Relaxed point defects in SbBi3O8 (P-1)

Each is one defect in a periodic cell, named by the atoms that it adds and removes. Nearby atoms may have rearranged, and its site needn't be the most stable one. Unless it was free, the lattice is the bulk crystal's, which may come from another functional.

Sb in place of one O atom (Bi15O39Sb6, charge +6, atomic moments summing to 0.8 μB), loosely relaxed in r2SCAN:
60
Lattice="-6.1439 5.1576 5.3294 8.6231 4.6907 -0.0172 -1.2837 8.6671 -5.3535" pbc="T T T"
Bi -0.968 10.116 -3.952
Bi 5.575 10.096 -4.005
O 2.695 9.294 -3.575
O 4.756 14.054 -3.562
O -1.633 6.649 -2.93
O 0.302 11.483 -2.836
Bi 0.428 6.817 -2.725
Bi 2.357 11.2 -2.685
O -2.328 11.161 -2.392
O 4.438 11.175 -2.437
O 2.411 6.519 -2.024
Sb 1.07 14.43 -2.02
O 6.557 8.624 -1.788
O -0.02 8.62 -1.703
Bi -2.756 7.898 -1.456
O 2.496 13.135 -1.503
Bi 3.909 8.091 -1.403
Bi -1.179 12.425 -1.13
O 0.161 5.638 -0.952
O -2.502 14.652 -0.863
O 6.96 5.557 -0.834
O 2.163 10.398 -0.737
O -2.561 6.15 -0.157
O 4.218 6.244 -0.165
O 1.449 15.144 -0.226
O -0.039 3.137 0.028
Sb -1.298 4.643 -0.046
O -0.758 10.663 0.016
Sb -4.106 13.78 -0.044
Sb 5.331 4.639 0.053
Sb 0.667 9.319 0.067
O -0.692 17.082 0.141
O -4.372 7.943 0.213
O 2.099 8.003 0.222
O -2.965 12.176 0.17
Bi 2.053 5.924 0.28
Sb 2.614 13.561 0.548
O 5.679 8.477 0.736
O 0.849 12.852 0.822
O -5.719 12.979 0.793
O 3.783 3.765 0.933
O -0.843 8.306 0.933
Bi 4.287 10.635 1.147
Bi -2.435 10.401 1.538
O -5.089 10.184 1.611
O -0.595 5.302 1.715
O 1.314 9.97 1.908
Bi 5.568 7.34 2.44
O -1.244 11.958 2.428
O 2.874 12.317 2.41
O -3.132 7.123 2.513
O 3.492 7.084 2.486
Bi -1.063 7.137 2.672
Bi 0.806 11.872 2.712
O 1.036 7.272 3.053
O -3.516 4.393 3.542
O -1.475 9.056 3.631
Bi -4.279 8.341 3.946
Bi 2.2 8.919 3.987
O -4.144 6.588 5.124

O in place of one Bi atom (Bi14O41Sb5, charge +1), loosely relaxed in r2SCAN:
60
Lattice="-6.1439 5.1576 5.3294 8.6231 4.6907 -0.0172 -1.2837 8.6671 -5.3535" pbc="T T T"
O -1.01 11.024 -3.893
O 2.736 9.354 -3.594
O 4.647 14.012 -3.587
O -0.027 11.776 -3.347
O -1.733 6.627 -2.894
Bi 0.351 6.623 -2.695
Bi 2.362 11.273 -2.741
O 4.396 11.257 -2.498
O 2.436 6.547 -2.446
O -2.337 11.192 -2.275
O 1.795 13.124 -1.816
O -0.136 8.44 -1.707
O 6.654 8.512 -1.707
Bi -2.897 7.965 -1.478
Bi 3.747 7.883 -1.372
Bi -1.061 12.589 -1.198
O 6.826 5.455 -0.979
O 2.032 10.227 -0.974
O 0.201 5.45 -0.857
O -4.559 10.116 -0.914
O -2.459 14.624 -0.912
O -2.687 6.174 -0.163
O 1.212 15.326 -0.171
O 2.208 1.542 -0.13
O 4.028 6.146 -0.11
O -0.726 10.699 -0.133
Sb -1.426 4.734 -0.021
Sb 5.317 4.662 0.007
Sb 0.582 9.22 -0.034
O 3.834 12.41 0.038
Sb -4.138 13.809 -0.017
Sb 2.541 13.875 -0.047
O 1.931 7.791 0.067
O -0.858 16.965 0.091
O -2.776 12.342 0.156
O -0.161 2.888 0.313
O 3.717 3.733 0.844
O 5.748 8.394 0.834
O -5.608 12.766 0.777
O 0.985 12.947 0.829
O -0.935 8.355 0.928
Bi 2.172 6.036 1.337
Bi -2.516 10.487 1.331
Bi 4.08 10.652 1.265
Bi -0.558 15.183 1.301
O 1.377 9.991 1.633
O -0.659 5.308 1.721
O -5.395 9.89 1.715
O -3.144 7.238 2.39
O 3.46 7.364 2.437
O -1.197 11.829 2.43
Bi 5.519 7.258 2.622
Bi 0.892 11.813 2.63
Bi -1.06 7.187 2.689
O -5.658 7.099 2.921
O 0.997 7.252 2.882
O -3.472 4.458 3.571
O -1.645 9.019 3.655
Bi -4.16 8.361 3.967
Bi 2.324 8.568 4.123

O in place of one Bi atom (Bi14O41Sb5, charge +3, atomic moments summing to 1.6 μB), loosely relaxed in r2SCAN:
60
Lattice="-6.1439 5.1576 5.3294 8.6231 4.6907 -0.0172 -1.2837 8.6671 -5.3535" pbc="T T T"
Bi -1.067 9.959 -4.09
O 3.095 9.079 -3.715
O 4.643 14.015 -3.629
O -1.722 6.699 -2.95
Bi 0.361 6.648 -2.664
Bi -4.258 11.265 -2.687
O 0.43 11.101 -2.629
O -2.16 11.169 -2.486
O 2.441 6.608 -2.429
O 1.704 10.728 -2.412
O 4.41 11.056 -2.424
O 1.58 13.679 -1.847
O -0.129 8.516 -1.721
O 6.582 8.555 -1.732
Bi 3.842 8.025 -1.515
Bi -2.973 7.849 -1.382
Bi 1.81 3.322 -1.294
Bi -0.983 12.515 -1.223
O 1.935 10.309 -1.143
O 0.26 5.508 -0.881
O 6.827 5.532 -0.941
O -4.492 10.17 -0.892
O -2.481 14.69 -0.917
O 1.246 15.42 -0.217
O -2.595 6.109 -0.119
O 4.135 6.398 -0.117
O -0.773 10.69 -0.061
Sb -4.104 13.821 -0.064
O 2.178 1.578 0.022
Sb -1.291 4.613 -0.003
Sb 5.219 4.739 -0.042
O 1.904 7.805 0.029
Sb 0.461 9.185 0.04
O 3.761 12.377 -0.039
Sb 2.577 13.944 -0.041
O -0.949 17.015 0.041
O -2.807 12.324 0.1
O 0.015 3.12 0.152
O 3.242 4.241 0.821
O 1.02 12.987 0.779
O -1.035 8.313 0.932
O 5.802 8.448 0.909
O -5.636 12.967 0.872
Bi -0.586 15.248 1.228
Bi 2.403 6.147 1.313
Bi 4.177 10.61 1.299
Bi -2.588 10.517 1.363
O 1.36 9.999 1.602
O -0.521 5.316 1.714
O -5.359 9.935 1.7
O 3.553 7.505 2.387
O -1.194 11.882 2.406
O -3.173 7.199 2.455
Bi 0.904 11.874 2.608
Bi -1.104 7.136 2.66
O 1.038 7.201 2.757
O 2.961 11.747 2.908
O -3.489 4.487 3.57
O -1.661 9.032 3.662
Bi 2.228 8.576 3.957

O in place of one Bi atom (Bi14O41Sb5, charge -1), loosely relaxed in r2SCAN:
60
Lattice="-6.1439 5.1576 5.3294 8.6231 4.6907 -0.0172 -1.2837 8.6671 -5.3535" pbc="T T T"
O 2.704 9.344 -3.599
O 4.615 13.995 -3.576
O -0.026 11.668 -3.239
O 6.844 11.348 -2.945
Bi 2.2 11.263 -2.822
Bi 0.312 6.65 -2.72
Bi -4.317 11.235 -2.689
O 2.405 6.55 -2.456
O 4.289 11.276 -2.55
O -2.41 11.082 -2.06
O 1.722 13.111 -1.793
O -0.117 8.467 -1.721
O 6.642 8.526 -1.735
Bi -2.998 7.954 -1.504
Bi 3.708 7.91 -1.41
Bi -1.099 12.542 -1.294
O 2.05 10.197 -0.989
O 0.173 5.53 -0.895
O 6.852 5.519 -0.923
O -4.633 10.094 -0.902
O -2.47 14.678 -0.913
O -2.693 6.116 -0.214
O 1.18 15.33 -0.163
O 2.318 1.633 -0.144
O 4.039 6.191 -0.128
O -0.673 10.731 -0.11
Sb 2.495 13.856 -0.054
Sb -1.379 4.685 -0.02
Sb 5.314 4.689 -0.007
Sb 0.598 9.229 -0.031
O 3.811 12.393 0.041
Sb -4.127 13.838 -0.039
O 0.099 3.174 0.132
O 1.952 7.799 0.085
O -0.869 16.979 0.066
O -2.76 12.434 0.249
O -5.633 12.799 0.741
O 3.709 3.843 0.833
O 5.781 8.373 0.845
O -0.915 8.343 0.904
O 0.973 12.943 0.852
Bi 4.128 10.627 1.244
O 0.316 2.355 1.272
Bi 2.218 6.018 1.34
Bi -2.514 10.545 1.273
Bi -0.615 15.199 1.282
O -0.671 5.329 1.731
O -5.449 9.901 1.707
O 1.369 9.979 1.667
O -3.125 7.244 2.338
O 3.506 7.335 2.461
O -1.197 11.807 2.454
Bi 0.9 11.816 2.645
Bi -1.049 7.208 2.682
O -5.637 7.088 2.885
O 1.016 7.25 2.871
O -3.482 4.479 3.569
O -1.592 9.058 3.617
Bi -4.207 8.408 3.918
Bi 2.335 8.545 4.102

O in place of one Bi atom (Bi14O41Sb5, charge -3, atomic moments summing to 1.8 μB), loosely relaxed in r2SCAN:
60
Lattice="-6.1439 5.1576 5.3294 8.6231 4.6907 -0.0172 -1.2837 8.6671 -5.3535" pbc="T T T"
O 4.522 13.977 -3.56
O 2.701 9.318 -3.507
O 0.231 11.328 -2.954
O 6.858 11.334 -2.95
Bi 0.33 6.648 -2.716
Bi -4.246 11.273 -2.707
Bi 2.223 11.273 -2.714
O 4.327 11.245 -2.534
O 2.419 6.548 -2.436
O -2.284 10.993 -2.273
O 6.528 8.565 -1.765
O 1.897 13.245 -1.805
O -0.088 8.448 -1.699
Bi -2.953 7.958 -1.535
Bi -0.945 12.411 -1.495
Bi 3.699 7.933 -1.379
O 0.156 5.493 -0.916
O -4.529 10.182 -0.868
O 2.167 10.168 -0.889
O -2.423 14.792 -0.679
O -2.67 6.189 -0.171
O 1.213 15.395 -0.15
O 4.028 6.217 -0.07
O -0.621 10.767 -0.107
Sb 2.558 13.943 -0.063
Sb -1.421 4.697 -0.045
Sb 5.253 4.679 -0.012
Sb 0.625 9.243 -0.017
O 3.826 12.436 0.011
Sb -4.037 13.818 0.022
O -0.111 3.084 0.116
O 1.941 7.775 0.12
O -0.831 17.041 0.092
O -2.733 12.359 0.16
O -0.645 1.983 0.688
O -5.561 12.738 0.735
O 3.728 3.703 0.826
O 5.701 8.432 0.818
O 1.015 12.992 0.806
O -0.899 8.422 0.895
Bi -0.654 15.183 1.197
Bi -2.504 10.542 1.269
Bi 4.089 10.719 1.286
Bi 2.262 6.07 1.463
O -0.632 5.242 1.691
O -5.409 9.914 1.712
O 1.388 10.021 1.669
O -3.236 7.368 2.359
O -1.218 11.866 2.423
O 3.572 7.42 2.503
Bi 0.867 11.867 2.6
Bi -1.065 7.192 2.707
O -5.699 7.165 2.914
O 1.098 7.328 2.898
O -3.286 4.524 3.551
O -1.711 9.126 3.655
Bi -4.161 8.372 4.085
Bi 2.336 8.63 4.132
O 0.602 10.612 4.28
O -3.962 6.615 5.154

O in place of one Bi atom (Bi14O41Sb5, charge -5), loosely relaxed in r2SCAN:
60
Lattice="-6.1439 5.1576 5.3294 8.6231 4.6907 -0.0172 -1.2837 8.6671 -5.3535" pbc="T T T"
Bi 5.575 10.062 -3.937
O 2.968 9.143 -3.591
O -0.271 11.866 -3.561
O 4.539 13.989 -3.521
O -1.783 6.869 -2.914
Bi 2.058 11.081 -2.836
Bi 0.309 6.676 -2.726
Bi -4.274 11.265 -2.673
O 2.384 6.397 -2.484
O 4.241 11.307 -2.541
O -2.364 10.931 -2.059
O 1.759 13.294 -1.893
O 0.245 8.588 -1.787
O 6.3 8.872 -1.774
Bi 3.676 7.852 -1.476
Bi -3.2 8.046 -1.508
Bi -0.979 12.443 -1.343
O 0.06 5.667 -0.896
O -4.668 10.157 -0.863
O -2.379 14.619 -0.916
O 6.823 5.468 -0.833
O 2.316 10.149 -0.7
O -0.215 3.205 -0.173
Sb -1.52 4.825 -0.095
O 4.078 6.182 -0.109
O -2.757 6.313 -0.121
O -0.542 10.655 -0.122
Sb 2.366 13.948 -0.117
O 1.194 15.521 -0.119
O 2.434 1.549 0.043
Sb 5.299 4.653 0.008
Sb -3.968 13.743 0.02
O 1.974 7.633 0.108
Sb 0.784 9.18 0.055
O 3.707 12.487 0.12
O -0.91 16.943 0.064
O -2.676 12.27 0.157
O 0.806 13.022 0.611
O 3.733 3.801 0.782
O 5.751 8.405 0.843
O -5.53 12.782 0.75
O -0.812 8.311 0.881
O -0.054 2.523 1.077
Bi 3.981 10.618 1.199
Bi -2.395 10.446 1.293
Bi 2.373 5.894 1.434
O -0.739 5.326 1.672
O 1.435 9.848 1.802
O -5.698 9.862 1.756
O -3.067 7.226 2.388
O 3.551 7.402 2.456
O -1.239 11.724 2.471
Bi -1.022 7.168 2.66
Bi 0.973 11.963 2.7
O 1.034 7.185 2.901
O -5.409 6.844 3.048
O -3.341 4.489 3.604
O -1.542 9.041 3.573
Bi -4.133 8.257 4.023
Bi 2.194 8.675 4.04

O in place of one Bi atom (Bi14O41Sb5, charge -7), loosely relaxed in r2SCAN:
60
Lattice="-6.1439 5.1576 5.3294 8.6231 4.6907 -0.0172 -1.2837 8.6671 -5.3535" pbc="T T T"
O 1.039 10.174 -5.145
Bi 5.604 10.064 -3.947
O 3.009 9.058 -3.659
O 4.562 13.842 -3.543
O -1.107 10.772 -3.41
O -0.22 11.914 -3.31
O -1.751 6.92 -2.99
Bi 2.08 10.977 -2.874
Bi 0.325 6.699 -2.69
O 4.257 11.244 -2.547
O 2.392 6.39 -2.437
O -1.842 10.819 -2.151
O 6.239 9.015 -1.985
O 1.728 13.242 -1.858
O 0.334 8.628 -1.76
Bi -3.224 8.083 -1.588
Bi 3.737 7.88 -1.394
Bi 1.728 3.068 -1.101
Bi -0.691 12.564 -1.068
O -4.6 10.12 -0.907
O -2.48 14.656 -0.94
O 6.807 5.472 -0.801
O 0.019 5.808 -0.837
O 2.344 10.139 -0.638
O -0.464 3.223 -0.459
Sb -1.576 4.813 -0.223
O -2.732 6.388 -0.155
O 1.225 15.488 -0.173
O 4.078 6.12 -0.105
Sb 2.448 13.981 -0.121
Sb 5.307 4.577 0.008
O -0.437 10.704 0.048
O -2.742 12.156 -0.039
Sb -4.011 13.713 -0.034
O -0.913 16.886 -0.024
O 1.995 7.608 0.14
Sb 0.82 9.163 0.125
O 3.728 12.491 0.097
O 5.472 8.538 0.497
O 0.906 13.012 0.634
O 3.724 3.713 0.759
O -5.499 12.708 0.773
O -0.821 8.305 0.855
Bi 4.1 10.645 1.211
Bi 2.378 5.879 1.449
Bi -2.399 10.467 1.394
O -0.98 5.245 1.654
O -5.682 9.868 1.785
O 1.452 9.762 1.892
O -3.153 7.358 2.412
Bi -2.909 2.703 2.547
O 3.516 7.34 2.464
O -1.241 11.835 2.45
Bi -1.11 7.145 2.615
O 0.955 7.071 2.869
Bi 1.017 11.994 2.857
O -5.436 6.742 3.135
O -1.476 9.084 3.508
O -3.549 4.604 3.62
Bi 2.212 8.623 3.915

O in place of one Bi atom (Bi14O41Sb5, charge +4, atomic moments summing to 4.3 μB), loosely relaxed in r2SCAN:
60
Lattice="-6.1439 5.1576 5.3294 8.6231 4.6907 -0.0172 -1.2837 8.6671 -5.3535" pbc="T T T"
Bi -1.085 9.969 -4.066
Bi 5.706 10.092 -4.009
O 3.575 8.922 -3.83
O 4.731 13.982 -3.627
O -1.664 6.71 -2.921
Bi -4.318 11.223 -2.707
O 0.398 11.154 -2.706
Bi 0.411 6.694 -2.623
O 4.428 10.863 -2.562
O 1.676 10.706 -2.549
O -2.213 11.172 -2.49
O 2.47 6.601 -2.427
O -0.151 8.566 -1.75
O 6.536 8.595 -1.727
O 1.533 13.483 -1.682
Bi -3.154 7.713 -1.458
Bi 3.845 7.986 -1.482
Bi 1.802 3.347 -1.285
O 1.952 10.307 -1.295
Bi -1.022 12.557 -1.302
O -2.488 14.705 -0.959
O 6.895 5.512 -0.894
O -4.524 10.113 -0.901
O 0.228 5.551 -0.848
O -2.642 6.11 -0.066
O 4.053 6.227 -0.094
O -0.737 10.78 -0.066
Sb -4.058 13.844 -0.087
O 1.241 15.494 -0.132
O 2.211 1.592 0.01
Sb -1.329 4.628 0.022
Sb 5.313 4.672 -0.024
O 1.939 7.938 0.022
Sb 0.475 9.262 -0.012
O 3.597 12.319 -0.009
Sb 2.553 13.979 0.001
O -0.901 16.911 0.043
O -2.816 12.303 0.077
O 0.003 3.151 0.16
O 3.48 4.131 0.776
O -1.007 8.381 0.906
O 5.766 8.357 0.854
O -5.53 13.033 0.944
O 0.754 13.289 0.947
Bi 2.155 6.152 1.272
Bi -2.527 10.475 1.349
Bi 4.143 10.619 1.355
O 1.404 10.131 1.529
O -0.565 5.357 1.731
O -5.384 9.944 1.736
O -3.202 7.286 2.438
O 3.495 7.373 2.418
O -1.195 11.758 2.518
Bi -1.13 7.211 2.646
Bi 0.869 11.879 2.671
O 0.975 7.298 2.797
O -5.689 7.151 2.913
O -3.499 4.463 3.575
O -1.568 9.069 3.621
Bi 2.285 8.568 3.927

O in place of one Bi atom (Bi14O41Sb5, charge +2, atomic moments summing to 4.2 μB), loosely relaxed in r2SCAN:
60
Lattice="-6.1439 5.1576 5.3294 8.6231 4.6907 -0.0172 -1.2837 8.6671 -5.3535" pbc="T T T"
Bi -1.176 9.959 -4.058
Bi 5.565 10.13 -4.071
O 3.162 8.977 -3.687
O 4.856 14.091 -3.691
O -1.7 6.689 -2.943
Bi 0.37 6.668 -2.65
Bi -4.313 11.248 -2.697
O 0.37 11.174 -2.68
O 4.345 11.085 -2.58
O 1.658 10.779 -2.481
O -2.201 11.217 -2.475
O 2.44 6.574 -2.399
O -0.127 8.556 -1.765
O 6.583 8.581 -1.735
O 1.616 13.545 -1.749
Bi -3.079 7.775 -1.44
Bi 3.817 7.961 -1.413
Bi 1.787 3.293 -1.268
O 1.913 10.361 -1.215
Bi -1.013 12.543 -1.229
O 6.931 5.589 -0.922
O -4.507 10.12 -0.909
O -2.51 14.761 -0.87
O 0.202 5.554 -0.848
O 1.239 15.415 -0.193
Sb 5.362 4.718 -0.064
O -2.675 6.089 -0.113
O 4.051 6.183 -0.131
O -0.762 10.722 -0.072
Sb -4.098 13.83 -0.05
O 2.123 1.542 0.005
Sb -1.341 4.629 0.015
O 1.928 7.909 0.043
Sb 0.475 9.211 0.007
O 3.711 12.338 -0.01
Sb 2.567 13.938 -0.01
O -0.818 17.026 0.023
O -2.821 12.31 0.103
O -0.006 3.155 0.193
O 0.955 13.064 0.844
O 3.734 3.988 0.85
O -1.015 8.308 0.879
O 5.748 8.374 0.85
O -5.614 12.939 0.868
Bi 2.182 6.071 1.294
Bi 4.173 10.626 1.341
Bi -2.542 10.493 1.389
O 1.372 10.078 1.567
O -5.355 9.935 1.721
O -0.668 5.339 1.763
O 3.517 7.387 2.378
O -1.195 11.86 2.447
O -3.179 7.275 2.463
Bi 0.895 11.898 2.617
Bi -1.098 7.209 2.679
O 0.985 7.277 2.802
O -5.661 7.146 2.91
O -3.468 4.485 3.565
O -1.506 9.123 3.552
Bi 2.312 8.542 3.923

O in place of one Bi atom (Bi14O41Sb5, charge -2, atomic moments summing to 0.9 μB), loosely relaxed in r2SCAN:
60
Lattice="-6.1439 5.1576 5.3294 8.6231 4.6907 -0.0172 -1.2837 8.6671 -5.3535" pbc="T T T"
O 2.751 9.358 -3.583
O 4.526 13.989 -3.555
O 0.235 11.328 -2.947
O 6.858 11.327 -2.933
Bi 0.327 6.653 -2.707
Bi 2.229 11.269 -2.726
O 2.417 6.577 -2.453
O 4.328 11.26 -2.533
O -2.291 11.043 -2.282
O 6.541 8.561 -1.768
O 1.917 13.23 -1.796
O -0.106 8.438 -1.671
Bi -2.967 7.981 -1.539
Bi -0.91 12.402 -1.468
Bi 3.719 7.926 -1.377
O 0.163 5.503 -0.899
O 2.172 10.144 -0.904
O -4.525 10.192 -0.861
O -2.479 14.807 -0.84
O 2.145 1.472 -0.152
O -2.697 6.189 -0.198
O 1.215 15.381 -0.151
Sb -1.434 4.724 -0.052
O 4.019 6.175 -0.106
O -0.638 10.727 -0.1
Sb 2.567 13.936 -0.054
Sb 5.278 4.665 -0.002
Sb 0.638 9.228 -0.008
O 3.861 12.454 0.049
Sb -4.073 13.832 -0.009
O 1.95 7.761 0.126
O -2.732 12.406 0.143
O -0.821 17.029 0.109
O -0.096 3.153 0.164
O -0.634 2.033 0.699
O -5.577 12.752 0.747
O 3.726 3.72 0.815
O 5.697 8.448 0.828
O 1.025 12.975 0.81
O -0.889 8.365 0.936
Bi -2.549 10.591 1.246
Bi -0.626 15.186 1.238
Bi 4.102 10.692 1.27
Bi 2.268 6.035 1.437
O -0.701 5.354 1.715
O -5.404 9.922 1.721
O 1.397 10.008 1.674
O -3.146 7.281 2.398
O -1.216 11.855 2.421
O 3.541 7.391 2.494
Bi 0.873 11.856 2.603
Bi -2.977 2.609 2.652
Bi -1.052 7.217 2.698
O -5.675 7.154 2.91
O 1.028 7.292 2.907
O -3.395 4.502 3.563
O -1.634 9.055 3.635
Bi -4.184 8.357 4.073
Bi 2.349 8.614 4.14
O 0.621 10.616 4.295

O in place of one Bi atom (Bi14O41Sb5, charge -6, atomic moments summing to 0.9 μB), loosely relaxed in r2SCAN:
60
Lattice="-6.1439 5.1576 5.3294 8.6231 4.6907 -0.0172 -1.2837 8.6671 -5.3535" pbc="T T T"
O 1.042 10.163 -5.152
Bi 5.615 10.08 -3.913
O 3.013 9.061 -3.646
O 4.539 13.88 -3.536
O -1.085 10.698 -3.397
O -0.246 11.826 -3.31
O -1.751 6.928 -2.97
Bi 2.105 10.978 -2.861
Bi 0.328 6.702 -2.701
O 2.398 6.397 -2.457
O 4.255 11.259 -2.533
O -1.902 10.722 -2.285
O 6.225 9.003 -1.934
O 0.309 8.627 -1.776
O 1.694 13.238 -1.835
Bi -3.21 8.058 -1.541
Bi 3.73 7.872 -1.431
Bi 1.751 3.06 -1.115
Bi -0.625 12.657 -1.025
O 0.037 5.795 -0.852
O -4.594 10.113 -0.891
O -2.472 14.683 -0.929
O 6.808 5.472 -0.804
O 2.337 10.135 -0.666
O -0.442 3.204 -0.428
Sb -1.541 4.805 -0.194
O 1.223 15.49 -0.169
O 4.069 6.128 -0.115
O -2.727 6.363 -0.13
O -0.468 10.707 -0.075
O -2.726 12.169 -0.072
Sb 2.447 13.983 -0.108
Sb 5.293 4.589 0.012
Sb -3.995 13.717 -0.038
O -0.906 16.912 0.005
O 1.981 7.621 0.124
Sb 0.806 9.178 0.101
O 3.703 12.477 0.107
O 5.549 8.509 0.597
O 0.863 13.025 0.636
O 3.715 3.726 0.773
O -0.837 8.335 0.847
O -5.484 12.705 0.762
Bi 4.085 10.629 1.232
Bi 2.357 5.902 1.412
Bi -2.4 10.483 1.36
O -0.885 5.268 1.652
O -5.709 9.857 1.793
O 1.416 9.795 1.871
O -3.151 7.339 2.406
O 3.525 7.337 2.45
O -1.226 11.836 2.422
Bi -2.958 2.688 2.584
Bi -1.107 7.16 2.61
O 0.961 7.102 2.867
Bi 1.024 11.991 2.882
O -5.441 6.737 3.137
O -1.477 9.086 3.516
O -3.521 4.602 3.598
Bi 2.174 8.635 3.935

O in place of one Sb atom (Bi15O41Sb4, charge +1, atomic moments summing to 1.7 μB), loosely relaxed in r2SCAN:
60
Lattice="-6.1439 5.1576 5.3294 8.6231 4.6907 -0.0172 -1.2837 8.6671 -5.3535" pbc="T T T"
O -0.152 7.884 -4.515
Bi -1.233 10.013 -3.985
O 2.427 9.596 -3.923
O 4.801 14.067 -3.649
O 0.101 11.537 -2.884
Bi 0.238 6.723 -2.778
O 2.355 6.799 -2.667
O 6.791 11.146 -2.739
Bi 4.169 15.912 -2.683
Bi 2.229 11.468 -2.574
O 4.283 11.208 -2.48
O -2.369 11.219 -2.448
O -0.205 8.563 -1.788
O 6.537 8.466 -1.708
O 1.661 13.198 -1.581
Bi 3.782 7.876 -1.368
Bi -2.96 7.769 -1.295
Bi -1.106 12.493 -1.35
O 2.122 10.021 -1.102
O -1.302 14.531 -1.08
O 0.203 5.528 -0.94
O 6.945 5.467 -0.875
O -4.553 10.13 -0.826
O 4.006 6.092 -0.168
O -0.61 10.79 -0.161
O -2.643 6.044 -0.053
Sb 0.608 9.223 -0.058
O 2.128 1.664 0.015
O 0.01 3.127 0.041
Sb -1.335 4.58 -0.033
Sb 5.34 4.611 0.02
O 1.931 7.752 -0.012
O -2.651 12.466 0.012
O 1.312 15.349 0.007
O 3.817 12.336 0.117
Sb 2.58 13.839 0.072
O -4.071 14.914 0.099
O -0.81 16.933 0.114
O -0.94 8.338 0.828
O 5.749 8.339 0.872
O 3.739 3.847 0.981
O 0.989 13.025 0.964
Bi 2.091 5.97 1.214
Bi -2.587 10.712 1.153
Bi -0.582 15.088 1.263
Bi 4.189 10.486 1.423
O 1.437 10.052 1.563
O -0.622 5.271 1.735
O -5.324 9.886 1.809
O 3.417 7.009 2.511
O -1.207 11.752 2.478
O -3.072 7.086 2.579
Bi -0.967 7.203 2.649
O 1.076 7.562 2.582
Bi 0.877 11.774 2.655
O -5.638 7.091 2.913
O -3.976 4.39 3.436
O -1.561 8.95 3.708
Bi -4.436 8.619 3.786
Bi 2.504 8.426 4.14

O in place of one Sb atom (Bi15O41Sb4, charge -1, atomic moments summing to 1.7 μB), loosely relaxed in r2SCAN:
60
Lattice="-6.1439 5.1576 5.3294 8.6231 4.6907 -0.0172 -1.2837 8.6671 -5.3535" pbc="T T T"
Bi -1.127 10.002 -3.947
O 2.296 9.489 -3.845
O 4.709 14.057 -3.589
O 0.175 11.431 -2.886
Bi 0.256 6.721 -2.779
O 6.791 11.171 -2.756
O 2.366 6.726 -2.574
Bi 2.238 11.439 -2.607
O 4.288 11.146 -2.476
O -2.309 11.226 -2.454
O 6.63 8.517 -1.78
O -0.194 8.553 -1.768
O 1.845 13.263 -1.723
Bi -2.98 7.766 -1.303
Bi 3.763 7.861 -1.326
Bi -1.138 12.591 -1.287
O 0.215 5.524 -0.953
O 2.118 10.061 -1.039
O -1.903 14.694 -0.96
O 6.877 5.598 -0.848
O -4.536 10.187 -0.803
O 3.982 6.082 -0.157
O -2.641 6.028 -0.078
O -0.661 10.739 -0.133
O 1.273 15.323 -0.099
O 2.107 1.584 -0.03
Sb -1.314 4.565 -0.041
Sb 5.343 4.643 0.02
O 1.903 7.752 0.041
Sb 0.589 9.231 -0.043
O -2.734 12.389 0.046
Sb 2.597 13.855 0.026
O 0.055 3.131 0.054
O 3.837 12.354 0.099
O -4.153 14.735 0.157
O -0.739 17.049 0.171
O -0.93 8.28 0.822
O 5.786 8.282 0.781
O -6.184 12.97 0.832
O 3.788 3.709 0.889
O 1.023 12.95 0.861
Bi -2.563 10.669 1.184
Bi -0.582 15.173 1.208
Bi 2.089 5.987 1.31
Bi 4.255 10.459 1.458
O -0.636 5.296 1.707
O 1.359 9.979 1.652
O -5.366 9.863 1.809
O 3.464 7.159 2.44
O -1.212 11.837 2.445
O -3.1 7.198 2.503
Bi 0.873 11.792 2.634
Bi -0.996 7.225 2.671
O 1.068 7.337 2.728
Bi 5.517 7.29 2.671
O -5.644 7.089 2.908
O -3.748 4.469 3.327
O -1.485 9.048 3.644
Bi -4.459 8.644 3.779
Bi 2.532 8.509 4.107

O in place of one Sb atom (Bi15O41Sb4, charge -3), loosely relaxed in r2SCAN:
60
Lattice="-6.1439 5.1576 5.3294 8.6231 4.6907 -0.0172 -1.2837 8.6671 -5.3535" pbc="T T T"
O 5.449 11.958 -5.14
Bi -1.062 9.976 -3.947
O 2.107 9.481 -3.816
O 4.664 14.06 -3.582
O 0.178 11.381 -2.908
Bi 0.258 6.679 -2.784
O 6.797 11.143 -2.788
Bi 2.235 11.346 -2.679
O 2.364 6.699 -2.547
O 4.314 11.136 -2.499
O -2.311 11.239 -2.446
O 6.617 8.528 -1.771
O 1.923 13.202 -1.764
O -0.184 8.507 -1.748
Bi -2.964 7.753 -1.357
Bi 3.742 7.877 -1.345
Bi -1.107 12.634 -1.267
O 2.117 10.042 -1.002
O 0.199 5.548 -0.928
O -1.936 14.828 -0.876
O 6.87 5.64 -0.843
O -4.53 10.186 -0.817
O 3.983 6.117 -0.153
O 1.257 15.296 -0.17
O 1.923 1.523 -0.129
O -2.649 6.044 -0.09
O -0.662 10.694 -0.124
Sb -1.316 4.585 -0.034
Sb 5.339 4.672 0.012
Sb 0.587 9.21 -0.018
Sb 2.602 13.846 -0.004
O 0.011 3.136 0.085
O 1.92 7.743 0.066
O -2.708 12.406 0.093
O 3.867 12.357 0.098
O -4.174 14.81 0.136
O 3.78 3.734 0.832
O 5.767 8.315 0.782
O -6.159 12.912 0.817
O 1.037 12.925 0.83
O -0.902 8.233 0.864
Bi -0.639 15.187 1.118
Bi -2.575 10.67 1.162
Bi 2.095 5.986 1.339
Bi 4.256 10.493 1.458
O -0.654 5.31 1.722
O 1.368 9.987 1.673
O -5.398 9.872 1.765
O 3.489 7.148 2.447
O -1.207 11.84 2.446
O -3.089 7.202 2.526
Bi 0.877 11.818 2.634
Bi -3.078 2.62 2.692
Bi -0.969 7.213 2.741
O 1.101 7.36 2.731
O -5.645 7.121 2.892
O -3.757 4.466 3.345
O -1.444 9.102 3.616
Bi -4.371 8.526 3.931
Bi 2.59 8.527 4.104
